Relaxed structures from a DFT study of SF4 adsorbed on hydroxylated monoclinic HfO2(-111), with 2.3 terminal OH and 2.3 bridging OH per nm²

They can include metastable forms and reference structures, such as a clean host or a free molecule. Learned potentials proposed many of the starting structures, and made any amorphous part.

A slab (F4H12Hf36O78S), relaxed in r2SCAN+rVV10 with the first 45 atoms held:
131
Lattice="11.8704 0 0 -4.9449 11.0328 0 0 0 32" pbc="T T F"
H 5.751 0.775 5.004
H 0.148 4.439 5
H 6.411 8.122 5.001
O 6.536 0.742 5.556
O 0.933 4.409 5.553
O 7.196 8.091 5.554
H 7.313 2.317 5.789
H 1.708 5.995 5.787
H -3.897 9.674 5.787
O 7.827 3.063 6.194
O 2.221 6.74 6.193
O -3.384 10.418 6.194
O 10.59 0.437 6.717
O 4.985 4.115 6.717
O -0.62 7.793 6.717
O 4.18 0.523 6.891
O -1.425 4.201 6.891
O 4.84 7.878 6.891
O 1.743 1.992 7.309
Hf 9.5 2.307 7.263
O 8.008 5.67 7.308
Hf 3.895 5.984 7.263
O 2.403 9.348 7.307
Hf -1.71 9.662 7.263
Hf 6.26 0.164 7.485
O 8.253 0.694 7.528
Hf 3.756 2.563 7.468
Hf 0.655 3.841 7.484
O 2.648 4.372 7.528
Hf -1.849 6.241 7.467
Hf 6.92 7.519 7.484
O -2.957 8.05 7.527
Hf 4.416 9.918 7.467
Hf 0.508 0.409 7.787
Hf 6.774 4.087 7.787
Hf 1.168 7.764 7.787
O 5.817 2.115 8.188
O 0.213 5.793 8.187
O 6.478 9.47 8.187
O -0.555 2.245 8.378
O 5.71 5.923 8.378
O 0.104 9.6 8.378
O 8.502 3.201 8.729
O 2.897 6.879 8.728
O -2.708 10.556 8.728
O 3.699 2.773 9.433
O -1.906 6.454 9.442
O 4.365 10.123 9.433
O 6.614 0.149 9.778
O 1.005 3.84 9.797
O 7.285 7.502 9.803
O 0.206 0.295 9.942
O 6.468 3.979 9.938
O 0.868 7.654 9.945
Hf 5.491 1.975 10.292
Hf -0.14 5.672 10.325
Hf 6.164 9.329 10.298
Hf -0.269 2.283 10.54
Hf 6.001 5.96 10.546
Hf 0.394 9.634 10.545
O 4.22 0.415 10.598
O -1.389 4.086 10.607
O 4.886 7.771 10.601
O 9.627 1.68 10.678
O 4.013 5.362 10.676
Hf 2.913 7.183 10.743
O -1.577 9.033 10.698
Hf -2.697 10.845 10.749
Hf 8.505 3.492 10.752
Hf 8.363 0.12 10.979
Hf 2.755 3.793 10.977
Hf -2.821 7.455 11.034
O 1.768 1.799 11.341
O 2.435 9.158 11.347
O 8.027 5.468 11.367
O 7.227 1.945 11.496
O 1.631 5.633 11.534
O -3.965 9.298 11.523
O 4.541 3.003 11.848
O 5.211 10.355 11.848
O -1.067 6.631 11.902
O -0.266 2.565 12.573
O 5.964 6.213 12.579
O 0.402 9.946 12.563
O 8.791 3.493 12.903
O 3.224 7.216 12.898
O -2.412 10.916 12.908
O 2.414 3.666 13.089
O -3.184 7.324 13.137
O 3.096 11.029 13.081
Hf 1.474 1.678 13.489
Hf 7.727 5.35 13.512
Hf 2.13 9.056 13.497
Hf 1.979 5.643 13.716
O 5.591 1.414 13.751
Hf 7.583 1.929 13.807
Hf 4.488 3.217 13.809
O 6.251 8.754 13.758
Hf -3.617 9.293 13.803
Hf 5.152 10.571 13.81
O 0.019 5.069 13.885
O 0.918 7.467 13.902
O 0.239 0.102 13.992
Hf -1.28 3.462 14.033
O 6.492 3.779 14.01
Hf -1.133 6.903 13.98
Hf 5.01 7.159 14.041
Hf -0.603 10.838 14.028
O -1.555 8.985 14.35
O 9.671 1.576 14.419
O 3.999 5.26 14.432
O 3.254 1.682 14.576
O 9.488 5.252 14.556
O 3.916 9.025 14.573
O 0.408 2.664 15.121
O 6.67 6.389 15.103
O 1.075 10.072 15.087
H 0.969 3.343 15.526
H 7.197 7.137 15.497
H 1.59 10.813 15.503
O 7.31 1.337 15.733
O -3.871 8.665 15.722
O 1.786 5.213 15.848
F -0.789 6.929 16.037
H 8.097 1.3 16.282
H 2.655 5.225 16.273
H -3.075 8.575 16.254
S 0.273 5.523 17.186
F 1.08 6.797 17.562
F 1.114 4.585 18.168
F -0.799 5.822 18.34

A slab (F4H12Hf36O78S), relaxed in r2SCAN+rVV10 with the first 45 atoms held:
131
Lattice="11.8704 0 0 -4.9449 11.0328 0 0 0 32" pbc="T T F"
H 5.751 0.775 5.004
H 0.148 4.439 5
H 6.411 8.122 5.001
O 6.536 0.742 5.556
O 0.933 4.409 5.553
O 7.196 8.091 5.554
H 7.313 2.317 5.789
H 1.708 5.995 5.787
H -3.897 9.674 5.787
O 7.827 3.063 6.194
O 2.221 6.74 6.193
O -3.384 10.418 6.194
O 10.59 0.437 6.717
O 4.985 4.115 6.717
O -0.62 7.793 6.717
O 4.18 0.523 6.891
O -1.425 4.201 6.891
O 4.84 7.878 6.891
O 1.743 1.992 7.309
Hf 9.5 2.307 7.263
O 8.008 5.67 7.308
Hf 3.895 5.984 7.263
O 2.403 9.348 7.307
Hf -1.71 9.662 7.263
Hf 6.26 0.164 7.485
O 8.253 0.694 7.528
Hf 3.756 2.563 7.468
Hf 0.655 3.841 7.484
O 2.648 4.372 7.528
Hf -1.849 6.241 7.467
Hf 6.92 7.519 7.484
O -2.957 8.05 7.527
Hf 4.416 9.918 7.467
Hf 0.508 0.409 7.787
Hf 6.774 4.087 7.787
Hf 1.168 7.764 7.787
O 5.817 2.115 8.188
O 0.213 5.793 8.187
O 6.478 9.47 8.187
O -0.555 2.245 8.378
O 5.71 5.923 8.378
O 0.104 9.6 8.378
O 8.502 3.201 8.729
O 2.897 6.879 8.728
O -2.708 10.556 8.728
O 3.691 2.761 9.43
O -1.895 6.446 9.434
O 4.348 10.099 9.435
O 6.605 0.137 9.784
O 1.012 3.842 9.801
O 7.27 7.503 9.786
O 0.2 0.291 9.935
O 6.466 3.976 9.938
O 0.866 7.655 9.932
Hf 5.487 1.969 10.289
Hf -0.108 5.664 10.302
Hf 6.147 9.332 10.3
Hf -0.266 2.275 10.545
Hf 0.383 9.625 10.544
O 4.218 0.403 10.635
O -1.369 4.09 10.619
Hf 6.003 5.948 10.568
O 4.893 7.765 10.642
O 9.63 1.674 10.656
Hf 8.518 3.491 10.74
O 4.022 5.369 10.691
O -1.598 9.032 10.669
Hf 2.923 7.189 10.755
Hf -2.711 10.838 10.754
Hf 8.363 0.117 10.974
Hf 2.756 3.802 10.987
Hf -2.857 7.468 10.983
O 1.762 1.781 11.342
O 8.064 5.468 11.323
O 2.409 9.146 11.365
O 7.242 1.95 11.477
O 1.661 5.673 11.527
O -3.999 9.292 11.522
O 4.533 2.996 11.812
O -1.054 6.69 11.848
O 5.214 10.371 11.855
O -0.301 2.499 12.579
O 6.019 6.155 12.597
O 0.35 9.836 12.59
O 8.822 3.507 12.902
O -2.456 10.857 12.924
O 2.374 3.621 13.061
O -3.197 7.325 13.077
O 3.253 7.337 13.059
O 3.08 11.008 13.055
Hf 1.462 1.677 13.497
Hf 7.763 5.32 13.477
Hf 2.069 9.077 13.524
O 5.58 1.333 13.644
O 0.014 5.066 13.721
Hf 7.569 1.927 13.776
Hf 4.487 3.158 13.769
Hf 2.007 5.611 13.809
Hf -1.11 6.888 13.809
Hf -3.676 9.247 13.822
Hf 5.158 10.641 13.823
O 6.501 3.739 13.938
O 6.116 8.749 13.855
O 0.223 0.086 14.02
Hf -1.248 3.479 14.038
O 0.895 7.46 14.02
Hf -0.65 10.818 14.031
O 4.063 5.124 14.219
Hf 5.046 7.01 14.162
O 9.633 1.585 14.425
O -1.585 8.915 14.396
O 3.253 1.63 14.566
O -2.309 5.324 14.556
O 3.749 9.392 14.895
O 0.422 2.71 15.095
O 6.817 6.296 15.081
O 1.01 10.103 15.131
H 0.949 3.438 15.51
H 7.285 7.037 15.543
H 1.503 10.887 15.493
O 7.165 1.459 15.693
O 1.745 5.037 15.72
O 7.972 8.653 15.741
F 4.235 7 16.033
H 7.89 1.453 16.321
H 2.507 5.11 16.304
H -3.104 8.639 16.28
S 3.652 9.005 16.722
F 5.22 9.171 16.701
F 3.422 10.535 17.087
F 3.788 8.627 18.321

A slab (F4H12Hf36O78S), relaxed in r2SCAN+rVV10 with the first 45 atoms held:
131
Lattice="11.8704 0 0 -4.9449 11.0328 0 0 0 32" pbc="T T F"
H 5.751 0.775 5.004
H 0.148 4.439 5
H 6.411 8.122 5.001
O 6.536 0.742 5.556
O 0.933 4.409 5.553
O 7.196 8.091 5.554
H 7.313 2.317 5.789
H 1.708 5.995 5.787
H -3.897 9.674 5.787
O 7.827 3.063 6.194
O 2.221 6.74 6.193
O -3.384 10.418 6.194
O 10.59 0.437 6.717
O 4.985 4.115 6.717
O -0.62 7.793 6.717
O 4.18 0.523 6.891
O -1.425 4.201 6.891
O 4.84 7.878 6.891
O 1.743 1.992 7.309
Hf 9.5 2.307 7.263
O 8.008 5.67 7.308
Hf 3.895 5.984 7.263
O 2.403 9.348 7.307
Hf -1.71 9.662 7.263
Hf 6.26 0.164 7.485
O 8.253 0.694 7.528
Hf 3.756 2.563 7.468
Hf 0.655 3.841 7.484
O 2.648 4.372 7.528
Hf -1.849 6.241 7.467
Hf 6.92 7.519 7.484
O -2.957 8.05 7.527
Hf 4.416 9.918 7.467
Hf 0.508 0.409 7.787
Hf 6.774 4.087 7.787
Hf 1.168 7.764 7.787
O 5.817 2.115 8.188
O 0.213 5.793 8.187
O 6.478 9.47 8.187
O -0.555 2.245 8.378
O 5.71 5.923 8.378
O 0.104 9.6 8.378
O 8.502 3.201 8.729
O 2.897 6.879 8.728
O -2.708 10.556 8.728
O 3.685 2.74 9.434
O -1.913 6.439 9.43
O 4.369 10.124 9.435
O 6.61 0.146 9.785
O 0.998 3.815 9.783
O 7.277 7.52 9.802
O 0.205 0.299 9.933
O 6.465 3.968 9.935
O 0.862 7.653 9.938
Hf 5.488 1.974 10.295
Hf -0.119 5.646 10.289
Hf 6.157 9.342 10.303
Hf -0.276 2.268 10.547
Hf 5.998 5.953 10.543
O 4.234 0.409 10.646
O -1.386 4.08 10.639
O 4.895 7.768 10.619
Hf 0.397 9.625 10.568
O 9.612 1.677 10.673
O 4.022 5.352 10.656
Hf 2.911 7.168 10.742
O -1.583 9.048 10.691
Hf 8.5 3.483 10.755
Hf -2.684 10.869 10.757
Hf 8.352 0.111 10.986
Hf 2.753 3.794 10.97
Hf -2.849 7.481 10.988
O 8.028 5.46 11.339
O 2.457 9.146 11.326
O 1.748 1.792 11.368
O 7.209 1.935 11.523
O 1.634 5.627 11.481
O -3.944 9.353 11.527
O 4.557 3.017 11.84
O -1.069 6.674 11.816
O 5.208 10.368 11.849
O -0.305 2.479 12.593
O 5.966 6.179 12.575
O 0.411 9.823 12.6
O 8.754 3.502 12.922
O 3.209 7.188 12.903
O 2.421 3.653 13.049
O -3.232 7.3 13.059
O -2.354 11.018 13.062
O 3.064 11.001 13.081
Hf 1.411 1.726 13.546
Hf 7.73 5.358 13.494
Hf 2.155 8.996 13.484
O -0.022 5.013 13.658
O 6.278 8.745 13.716
Hf 7.536 1.893 13.823
Hf 4.506 3.301 13.797
Hf 1.965 5.597 13.787
Hf -1.117 6.835 13.773
Hf -3.6 9.291 13.812
Hf 5.155 10.566 13.81
O 5.458 1.397 13.864
O 0.233 0.104 14.017
Hf -1.31 3.462 14.031
O 6.492 3.768 14.015
Hf 5.017 7.159 14.033
O 0.901 7.408 13.974
O -1.542 8.799 14.215
Hf -0.568 10.686 14.156
O 9.614 1.559 14.401
O 4.035 5.27 14.408
O -2.352 5.31 14.565
O 3.955 9.003 14.558
O 3.131 2.056 14.892
O 0.334 2.739 15.119
O 6.684 6.388 15.091
O 1.203 9.979 15.088
H 0.849 3.503 15.505
H 7.211 7.115 15.509
H 1.673 10.721 15.544
O 1.608 5.03 15.697
O -3.867 8.703 15.717
O 7.282 1.327 15.754
F -1.442 10.683 16.002
H 8.07 1.315 16.304
H 2.352 4.993 16.302
H -3.112 8.795 16.308
S 3.646 1.773 16.672
F 3.618 3.356 16.911
F 2.136 1.531 16.957
F 3.919 1.534 18.28

A slab (F4H12Hf36O78S), relaxed in r2SCAN+rVV10 with the first 45 atoms held:
131
Lattice="11.8704 0 0 -4.9449 11.0328 0 0 0 32" pbc="T T F"
H 5.751 0.775 5.004
H 0.148 4.439 5
H 6.411 8.122 5.001
O 6.536 0.742 5.556
O 0.933 4.409 5.553
O 7.196 8.091 5.554
H 7.313 2.317 5.789
H 1.708 5.995 5.787
H -3.897 9.674 5.787
O 7.827 3.063 6.194
O 2.221 6.74 6.193
O -3.384 10.418 6.194
O 10.59 0.437 6.717
O 4.985 4.115 6.717
O -0.62 7.793 6.717
O 4.18 0.523 6.891
O -1.425 4.201 6.891
O 4.84 7.878 6.891
O 1.743 1.992 7.309
Hf 9.5 2.307 7.263
O 8.008 5.67 7.308
Hf 3.895 5.984 7.263
O 2.403 9.348 7.307
Hf -1.71 9.662 7.263
Hf 6.26 0.164 7.485
O 8.253 0.694 7.528
Hf 3.756 2.563 7.468
Hf 0.655 3.841 7.484
O 2.648 4.372 7.528
Hf -1.849 6.241 7.467
Hf 6.92 7.519 7.484
O -2.957 8.05 7.527
Hf 4.416 9.918 7.467
Hf 0.508 0.409 7.787
Hf 6.774 4.087 7.787
Hf 1.168 7.764 7.787
O 5.817 2.115 8.188
O 0.213 5.793 8.187
O 6.478 9.47 8.187
O -0.555 2.245 8.378
O 5.71 5.923 8.378
O 0.104 9.6 8.378
O 8.502 3.201 8.729
O 2.897 6.879 8.728
O -2.708 10.556 8.728
O 3.698 2.765 9.435
O -1.906 6.447 9.436
O 4.359 10.12 9.434
O 6.612 0.148 9.786
O 1.007 3.826 9.788
O 7.275 7.501 9.788
O 0.205 0.299 9.938
O 6.472 3.978 9.939
O 0.866 7.654 9.939
Hf 5.49 1.977 10.297
Hf -0.117 5.657 10.3
Hf 6.153 9.331 10.297
Hf -0.268 2.276 10.546
Hf 5.999 5.955 10.548
Hf 0.393 9.631 10.545
O 4.224 0.413 10.623
O -1.381 4.091 10.619
O 4.886 7.768 10.62
O 9.625 1.683 10.675
O 4.02 5.359 10.676
O -1.583 9.036 10.679
Hf 8.511 3.496 10.753
Hf 2.907 7.171 10.751
Hf -2.701 10.848 10.752
Hf 8.362 0.119 10.983
Hf 2.755 3.796 10.986
Hf -2.848 7.474 10.993
O 1.769 1.792 11.358
O 8.037 5.473 11.361
O 2.433 9.148 11.354
O 7.236 1.95 11.504
O 1.631 5.629 11.505
O -3.972 9.304 11.502
O 4.552 3.01 11.848
O 5.211 10.367 11.844
O -1.056 6.682 11.855
O -0.281 2.534 12.577
O 5.985 6.208 12.579
O 0.387 9.892 12.574
O 8.8 3.519 12.921
O 3.2 7.203 12.922
O -2.412 10.876 12.926
O 2.423 3.659 13.081
O -3.175 7.339 13.095
O 3.084 11.012 13.082
Hf 1.466 1.681 13.514
Hf 7.733 5.356 13.517
Hf 2.136 9.034 13.505
O 5.595 1.393 13.74
O -0.012 5.07 13.748
O 6.253 8.745 13.724
Hf 7.59 1.925 13.802
Hf 4.492 3.215 13.811
Hf 1.985 5.602 13.804
Hf -1.114 6.884 13.826
Hf -3.622 9.279 13.823
Hf 5.155 10.565 13.808
O 0.24 0.093 14.008
Hf -1.261 3.464 14.039
O 6.507 3.77 14.012
Hf 5.008 7.146 14.038
O 0.905 7.453 13.997
Hf -0.603 10.829 14.022
O 9.66 1.566 14.408
O 4.058 5.246 14.403
O -1.532 8.931 14.421
O 3.262 1.667 14.57
O -2.347 5.329 14.573
O 3.924 9.021 14.573
O 0.415 2.709 15.098
O 6.683 6.394 15.099
O 1.072 10.069 15.101
H 0.936 3.46 15.497
H 7.196 7.147 15.502
H 1.593 10.826 15.491
O 7.302 1.313 15.728
O 1.701 4.975 15.719
O 7.944 8.689 15.729
H 8.093 1.27 16.271
H 2.477 4.965 16.285
H -3.186 8.665 16.343
F -0.561 6.97 16.483
F 1.494 7.702 17.033
S -0.038 8.244 17.276
F -1.673 8.58 17.603
F 0.027 7.625 18.709

A slab (F4H12Hf36O78S), relaxed in r2SCAN+rVV10 with the first 45 atoms held:
131
Lattice="11.8704 0 0 -4.9449 11.0328 0 0 0 32" pbc="T T F"
H 5.751 0.775 5.004
H 0.148 4.439 5
H 6.411 8.122 5.001
O 6.536 0.742 5.556
O 0.933 4.409 5.553
O 7.196 8.091 5.554
H 7.313 2.317 5.789
H 1.708 5.995 5.787
H -3.897 9.674 5.787
O 7.827 3.063 6.194
O 2.221 6.74 6.193
O -3.384 10.418 6.194
O 10.59 0.437 6.717
O 4.985 4.115 6.717
O -0.62 7.793 6.717
O 4.18 0.523 6.891
O -1.425 4.201 6.891
O 4.84 7.878 6.891
O 1.743 1.992 7.309
Hf 9.5 2.307 7.263
O 8.008 5.67 7.308
Hf 3.895 5.984 7.263
O 2.403 9.348 7.307
Hf -1.71 9.662 7.263
Hf 6.26 0.164 7.485
O 8.253 0.694 7.528
Hf 3.756 2.563 7.468
Hf 0.655 3.841 7.484
O 2.648 4.372 7.528
Hf -1.849 6.241 7.467
Hf 6.92 7.519 7.484
O -2.957 8.05 7.527
Hf 4.416 9.918 7.467
Hf 0.508 0.409 7.787
Hf 6.774 4.087 7.787
Hf 1.168 7.764 7.787
O 5.817 2.115 8.188
O 0.213 5.793 8.187
O 6.478 9.47 8.187
O -0.555 2.245 8.378
O 5.71 5.923 8.378
O 0.104 9.6 8.378
O 8.502 3.201 8.729
O 2.897 6.879 8.728
O -2.708 10.556 8.728
O 3.699 2.783 9.434
O -1.903 6.462 9.441
O 4.369 10.128 9.432
O 6.615 0.153 9.774
O 1.01 3.843 9.8
O 7.288 7.5 9.806
O 0.208 0.297 9.942
O 6.467 3.981 9.94
O 0.866 7.654 9.948
Hf 5.488 1.978 10.29
Hf -0.137 5.671 10.327
Hf 6.166 9.328 10.297
Hf -0.267 2.289 10.537
Hf 0.393 9.638 10.539
O 4.214 0.416 10.579
O -1.393 4.083 10.579
Hf 6 5.962 10.552
O 4.885 7.772 10.593
O 9.633 1.681 10.685
O 4.016 5.363 10.683
Hf 2.912 7.18 10.74
O -1.572 9.029 10.719
Hf -2.699 10.845 10.748
Hf 8.506 3.493 10.754
Hf 8.365 0.126 10.971
Hf 2.753 3.799 10.99
Hf -2.819 7.448 11.037
O 1.769 1.801 11.339
O 2.44 9.162 11.332
O 8.021 5.465 11.373
O 7.226 1.946 11.497
O 1.635 5.64 11.542
O -3.967 9.299 11.527
O 5.218 10.355 11.846
O 4.534 2.992 11.852
O -1.092 6.577 11.907
O 0.422 9.997 12.548
O -0.245 2.618 12.568
O 5.967 6.236 12.585
O 8.809 3.486 12.901
O 3.236 7.232 12.897
O -2.416 10.925 12.904
O 8.052 0.004 13.073
O 2.403 3.67 13.106
O -3.182 7.331 13.143
Hf 1.489 1.698 13.481
Hf 7.727 5.351 13.511
Hf 2.142 9.067 13.461
Hf 2 5.68 13.742
O 5.61 1.407 13.775
Hf 7.595 1.93 13.81
Hf 4.493 3.211 13.812
O 0.867 7.51 13.766
O 6.252 8.755 13.774
Hf -3.614 9.296 13.807
Hf 5.156 10.57 13.806
O 0.248 0.107 14.023
Hf -1.266 3.482 14.042
O 6.507 3.773 14.007
O 0.08 5.066 13.996
Hf -1.135 6.905 13.988
Hf -0.604 10.845 14.019
Hf 5.003 7.16 14.061
O -1.547 8.997 14.346
O 9.683 1.581 14.441
O 4.03 5.203 14.386
O 9.49 5.251 14.535
O 3.26 1.666 14.573
O 3.917 9.043 14.565
O 0.371 2.611 15.139
O 6.67 6.387 15.113
O 1.084 10.051 15.098
H 7.199 7.132 15.505
H 1.604 10.807 15.492
O 7.321 1.297 15.732
H 0.123 1.88 15.717
O -3.856 8.674 15.73
O 2.179 6.389 15.773
F -0.85 6.922 16.031
H -3.051 8.559 16.246
H 8.112 1.256 16.275
H 2.79 5.892 16.332
S 1.014 7.762 16.793
F 2.358 8.292 17.455
F 0.126 8.746 17.702
F 0.842 6.61 17.833

A slab (F4H12Hf36O78S), relaxed in r2SCAN+rVV10 with the first 45 atoms held:
131
Lattice="11.8704 0 0 -4.9449 11.0328 0 0 0 32" pbc="T T F"
H 5.751 0.775 5.004
H 0.148 4.439 5
H 6.411 8.122 5.001
O 6.536 0.742 5.556
O 0.933 4.409 5.553
O 7.196 8.091 5.554
H 7.313 2.317 5.789
H 1.708 5.995 5.787
H -3.897 9.674 5.787
O 7.827 3.063 6.194
O 2.221 6.74 6.193
O -3.384 10.418 6.194
O 10.59 0.437 6.717
O 4.985 4.115 6.717
O -0.62 7.793 6.717
O 4.18 0.523 6.891
O -1.425 4.201 6.891
O 4.84 7.878 6.891
O 1.743 1.992 7.309
Hf 9.5 2.307 7.263
O 8.008 5.67 7.308
Hf 3.895 5.984 7.263
O 2.403 9.348 7.307
Hf -1.71 9.662 7.263
Hf 6.26 0.164 7.485
O 8.253 0.694 7.528
Hf 3.756 2.563 7.468
Hf 0.655 3.841 7.484
O 2.648 4.372 7.528
Hf -1.849 6.241 7.467
Hf 6.92 7.519 7.484
O -2.957 8.05 7.527
Hf 4.416 9.918 7.467
Hf 0.508 0.409 7.787
Hf 6.774 4.087 7.787
Hf 1.168 7.764 7.787
O 5.817 2.115 8.188
O 0.213 5.793 8.187
O 6.478 9.47 8.187
O -0.555 2.245 8.378
O 5.71 5.923 8.378
O 0.104 9.6 8.378
O 8.502 3.201 8.729
O 2.897 6.879 8.728
O -2.708 10.556 8.728
O 3.698 2.753 9.438
O -1.909 6.446 9.429
O 4.359 10.113 9.434
O 6.611 0.159 9.804
O 1.007 3.82 9.788
O 7.273 7.504 9.784
O 0.202 0.299 9.936
O 6.469 3.965 9.939
O 0.865 7.664 9.945
Hf 5.483 1.977 10.296
Hf -0.11 5.659 10.29
Hf 6.159 9.327 10.292
Hf -0.272 2.273 10.546
Hf 5.997 5.95 10.545
O 4.224 0.413 10.634
O -1.383 4.089 10.603
O 4.892 7.764 10.627
Hf 0.388 9.641 10.612
O 9.61 1.679 10.671
Hf 8.518 3.505 10.74
O 4.022 5.351 10.666
Hf 2.906 7.168 10.744
O -1.579 9.041 10.701
Hf -2.694 10.853 10.759
Hf 8.365 0.102 10.977
Hf 2.752 3.799 10.983
Hf -2.85 7.474 10.981
O 8.028 5.468 11.337
O 2.448 9.144 11.346
O 1.759 1.793 11.358
O 7.227 1.951 11.549
O 1.632 5.638 11.485
O -3.963 9.314 11.496
O -1.066 6.672 11.827
O 5.215 10.364 11.834
O 4.563 2.993 11.86
O -0.316 2.511 12.578
O 5.968 6.171 12.579
O 0.431 9.92 12.645
O 8.805 3.529 12.894
O 3.193 7.196 12.919
O -2.407 10.902 12.967
O 2.411 3.689 13.051
O -3.223 7.3 13.061
O 3.092 11.006 13.085
Hf 1.453 1.692 13.509
Hf 7.735 5.361 13.504
Hf 2.136 9.014 13.484
Hf 7.591 1.938 13.701
O -0.01 5.043 13.706
O 6.266 8.731 13.697
Hf 4.493 3.241 13.82
Hf 1.979 5.595 13.812
Hf -1.127 6.87 13.787
Hf -3.602 9.268 13.799
Hf 5.174 10.55 13.793
O 5.623 1.385 13.913
O 0.231 0.091 14.003
Hf -1.265 3.475 14.043
O 6.536 3.754 14.035
Hf 5.012 7.147 14.033
O 0.899 7.431 14.013
O -1.544 8.837 14.241
Hf -0.679 10.867 14.196
O 9.59 1.582 14.437
O 4.054 5.247 14.416
O 3.235 1.773 14.509
O 3.956 9.017 14.547
O -2.348 5.321 14.569
O 0.392 2.712 15.1
O 6.688 6.395 15.093
O 1.182 9.937 15.21
H 0.91 3.453 15.516
H 7.21 7.128 15.51
O 1.664 5.008 15.725
O -3.884 8.71 15.715
H 6.865 0.419 15.829
O 7.38 1.261 15.84
F -1.175 10.719 16.094
H 8.245 1.073 16.225
H 2.403 5.005 16.34
H -3.144 8.8 16.323
F 2.103 8.26 16.551
S 0.685 8.972 16.554
F 1.056 10.178 17.498
F 0.366 8.102 17.981

A slab (F4H12Hf36O78S), relaxed in r2SCAN+rVV10 with the first 45 atoms held:
131
Lattice="11.8704 0 0 -4.9449 11.0328 0 0 0 32" pbc="T T F"
H 5.751 0.775 5.004
H 0.148 4.439 5
H 6.411 8.122 5.001
O 6.536 0.742 5.556
O 0.933 4.409 5.553
O 7.196 8.091 5.554
H 7.313 2.317 5.789
H 1.708 5.995 5.787
H -3.897 9.674 5.787
O 7.827 3.063 6.194
O 2.221 6.74 6.193
O -3.384 10.418 6.194
O 10.59 0.437 6.717
O 4.985 4.115 6.717
O -0.62 7.793 6.717
O 4.18 0.523 6.891
O -1.425 4.201 6.891
O 4.84 7.878 6.891
O 1.743 1.992 7.309
Hf 9.5 2.307 7.263
O 8.008 5.67 7.308
Hf 3.895 5.984 7.263
O 2.403 9.348 7.307
Hf -1.71 9.662 7.263
Hf 6.26 0.164 7.485
O 8.253 0.694 7.528
Hf 3.756 2.563 7.468
Hf 0.655 3.841 7.484
O 2.648 4.372 7.528
Hf -1.849 6.241 7.467
Hf 6.92 7.519 7.484
O -2.957 8.05 7.527
Hf 4.416 9.918 7.467
Hf 0.508 0.409 7.787
Hf 6.774 4.087 7.787
Hf 1.168 7.764 7.787
O 5.817 2.115 8.188
O 0.213 5.793 8.187
O 6.478 9.47 8.187
O -0.555 2.245 8.378
O 5.71 5.923 8.378
O 0.104 9.6 8.378
O 8.502 3.201 8.729
O 2.897 6.879 8.728
O -2.708 10.556 8.728
O 3.699 2.764 9.429
O -1.912 6.439 9.439
O 4.362 10.131 9.434
O 6.621 0.144 9.789
O 1.002 3.84 9.793
O 7.278 7.495 9.796
O 0.198 0.303 9.942
O 6.469 3.978 9.934
O 0.87 7.656 9.948
Hf 5.498 1.963 10.287
Hf -0.129 5.661 10.284
Hf 6.168 9.334 10.293
Hf 5.993 5.953 10.543
O 4.227 0.408 10.588
Hf -0.267 2.28 10.567
O -1.384 4.086 10.639
O 4.886 7.77 10.593
Hf 0.384 9.642 10.591
O 9.634 1.68 10.709
O 4.006 5.365 10.676
Hf 2.912 7.2 10.741
O -1.578 9.021 10.686
Hf -2.697 10.833 10.75
Hf 8.502 3.488 10.753
Hf 8.357 0.117 10.992
Hf 2.761 3.79 10.958
Hf -2.863 7.486 11.021
O 1.776 1.791 11.334
O 8.022 5.459 11.37
O 2.425 9.164 11.369
O 7.231 1.95 11.502
O 1.622 5.645 11.533
O -3.968 9.311 11.5
O 4.556 3.002 11.824
O 5.2 10.323 11.843
O -1.059 6.64 11.853
O -0.22 2.571 12.614
O 5.952 6.21 12.578
O 0.381 9.93 12.62
O 8.8 3.494 12.939
O 3.217 7.217 12.889
O -2.354 10.916 12.878
O 2.421 3.676 13.047
O -3.213 7.34 13.097
O 3.102 11.029 13.101
Hf 1.527 1.637 13.464
Hf 7.716 5.38 13.512
Hf 2.094 9.059 13.523
Hf 2.014 5.627 13.675
O 5.584 1.393 13.805
Hf 4.515 3.245 13.775
Hf -1.105 6.863 13.804
O 6.3 8.747 13.811
Hf 5.178 10.528 13.793
Hf 7.557 1.902 13.856
O 0.046 5.022 13.884
O 0.257 0.087 13.95
Hf -1.319 3.507 14.019
O 6.513 3.773 14.007
Hf 5.016 7.175 14.049
O 0.946 7.409 14.021
Hf -3.533 9.305 13.978
O -1.441 8.796 14.228
Hf -0.681 10.838 14.175
O 9.753 1.532 14.405
O 3.986 5.275 14.44
O 3.276 1.809 14.533
O -2.358 5.342 14.537
O 3.92 9.008 14.56
O 6.645 6.351 15.1
O 1.072 10.059 15.137
O 0.406 2.556 15.232
F -2.425 10.638 15.423
H 7.194 7.073 15.537
H 1.597 10.777 15.566
O 7.381 1.345 15.773
O 1.789 4.924 15.835
O 7.995 8.448 15.781
H 1.249 4.106 15.85
H 2.662 4.711 16.189
S -0.528 1.756 16.303
F 10.4 3.222 16.273
H 8.143 1.328 16.364
H -3.221 8.603 16.466
F 10.089 1.312 17.422
F 0.329 2.25 17.54
